Relaxed structures: Zn0.0625Cd0.9375Te/Zn0.25Mg0.75Te on Zn0.375Cd0.625Te(001)

Each layer is strained to the substrate's lattice, and an alloy is one quasirandom cell.

Bulk Zn0.0625Cd0.9375Te, strained in its (001) plane (Zn0.0625Cd0.9375Te), relaxed in r2SCAN+rVV10:
{"group": "P-4m2", "cell": {"a": 8.997, "c": 13.373}, "sites": [["Cd", "1b", 0.5, 0.5, 0], ["Cd", "1c", 0.5, 0.5, 0.5], ["Cd", "1d", 0, 0, 0.5], ["Cd", "2g", 0, 0.5, 0.5005], ["Cd", "2g", 0, 0.5, 0.9993], ["Cd", "8l", 0.2466, 0.2483, 0.7526], ["Te", "4j", 0, 0.2384, 0.8827], ["Te", "4j", 0, 0.2499, 0.3747], ["Te", "4k", 0.2491, 0.5, 0.6272], ["Te", "4k", 0.25, 0.5, 0.125], ["Zn", "1a", 0, 0, 0]]}

Bulk Zn0.25Mg0.75Te, strained in its (001) plane (12 Mg, 16 Te and 4 Zn atoms), relaxed in r2SCAN+rVV10:
32
Lattice="8.9972 0 0 0 8.9972 0 0 0 12.7148" pbc="T T T"
Zn 0.068 0.008 0.831
Mg 4.466 0.024 0.817
Mg 0.03 4.473 0.821
Mg 4.444 4.476 0.807
Te 6.837 0.01 2.289
Te 6.734 4.491 2.364
Te 2.24 4.498 2.51
Te 2.187 8.992 2.456
Zn 2.238 2.236 3.939
Mg 6.773 2.226 3.946
Mg 6.77 6.771 3.946
Zn 2.235 6.753 3.959
Te 4.424 2.244 5.457
Te 0.083 2.253 5.488
Te 0.084 6.748 5.518
Te 4.418 6.754 5.488
Mg 0.031 0.023 7.127
Mg 4.436 0.022 7.113
Mg 0.036 4.481 7.139
Mg 4.464 4.479 7.129
Te 6.755 4.497 8.734
Te 6.733 8.996 8.688
Te 2.236 0.086 8.811
Te 2.241 4.426 8.836
Zn 2.228 2.243 10.364
Mg 6.773 2.223 10.355
Mg 2.225 6.774 10.36
Mg 6.77 6.773 10.359
Te 4.418 2.246 11.868
Te 4.491 6.752 11.944
Te 0.089 2.162 11.953
Te 0.011 6.821 12.024

A superlattice of the two layers (22 Cd, 17 Mg, 48 Te and 9 Zn atoms), relaxed in r2SCAN:
96
Lattice="8.9972 0 0 0 8.9972 0 0 0 39.1324" pbc="T T T"
Cd 4.464 4.504 0.736
Cd 0.027 4.504 0.772
Zn 0.037 8.995 0.804
Cd 4.474 8.994 0.783
Te 6.851 -0.001 2.33
Te 6.732 4.5 2.413
Te 2.157 8.995 2.398
Te 2.259 4.501 2.48
Cd 2.238 2.225 4.128
Cd 6.761 2.225 4.085
Cd 2.239 6.773 4.132
Cd 6.761 6.772 4.087
Te 4.512 2.242 5.796
Te 8.985 2.249 5.816
Te 8.985 6.747 5.818
Te 4.512 6.755 5.798
Cd 4.504 0 7.503
Cd 8.993 0 7.508
Cd 4.503 4.498 7.508
Cd 8.993 4.498 7.513
Te 2.25 -0.001 9.194
Te 6.748 0 9.201
Te 2.242 4.498 9.215
Te 6.756 4.498 9.222
Cd 2.225 2.236 10.908
Cd 6.774 2.236 10.909
Cd 2.225 6.76 10.908
Cd 6.774 6.76 10.91
Te 0 2.152 12.65
Te 4.501 2.261 12.568
Te 4.501 6.735 12.569
Te 0 6.844 12.65
Cd 4.506 0 14.244
Zn 8.994 0 14.213
Cd 8.993 4.497 14.233
Cd 4.508 4.497 14.28
Te 2.138 -0.001 15.785
Te 6.864 8.996 15.809
Te 2.232 4.497 15.937
Te 6.772 4.497 15.963
Cd 2.206 2.195 17.557
Cd 6.804 2.194 17.593
Cd 2.206 6.801 17.556
Cd 6.803 6.801 17.593
Te 4.487 2.227 19.215
Te 4.486 6.77 19.211
Te 0.026 2.155 19.35
Te 0.027 6.838 19.345
Mg 4.461 4.501 20.813
Mg 0.029 4.499 20.864
Zn 0.049 8.993 20.906
Mg 4.474 8.995 20.852
Te 6.73 4.51 22.404
Te 6.819 8.986 22.362
Te 2.258 4.505 22.532
Te 2.195 8.992 22.496
Zn 2.241 2.244 23.983
Mg 6.76 2.24 23.981
Zn 2.24 6.753 24.008
Mg 6.76 6.758 24.019
Te 4.425 2.242 25.514
Te 0.076 2.252 25.531
Te 0.086 6.745 25.572
Te 4.413 6.751 25.554
Mg 0.045 0.019 27.182
Mg 4.447 0.017 27.177
Mg 0.043 4.478 27.19
Mg 4.45 4.476 27.186
Te 6.744 8.995 28.749
Te 6.752 4.497 28.774
Te 2.249 0.075 28.871
Te 2.24 4.422 28.89
Zn 2.239 2.239 30.423
Mg 6.761 2.233 30.406
Mg 2.241 6.758 30.421
Mg 6.763 6.76 30.41
Te 4.42 2.261 31.946
Te 0.083 2.178 31.996
Te 4.495 6.732 32.018
Te 0.011 6.816 32.066
Zn 0.054 0.016 33.578
Mg 4.457 0.017 33.585
Mg 0.035 4.48 33.593
Mg 4.438 4.478 33.637
Te 6.831 0.024 35.046
Te 2.169 0.004 35.208
Te 6.758 4.485 35.165
Te 2.207 4.496 35.328
Zn 2.194 2.211 36.746
Mg 6.789 2.214 36.742
Zn 2.194 6.787 36.739
Mg 6.789 6.792 36.705
Te 4.417 2.228 38.2
Te 4.425 6.771 38.184
Te 0.071 2.139 38.35
Te 0.064 6.862 38.334
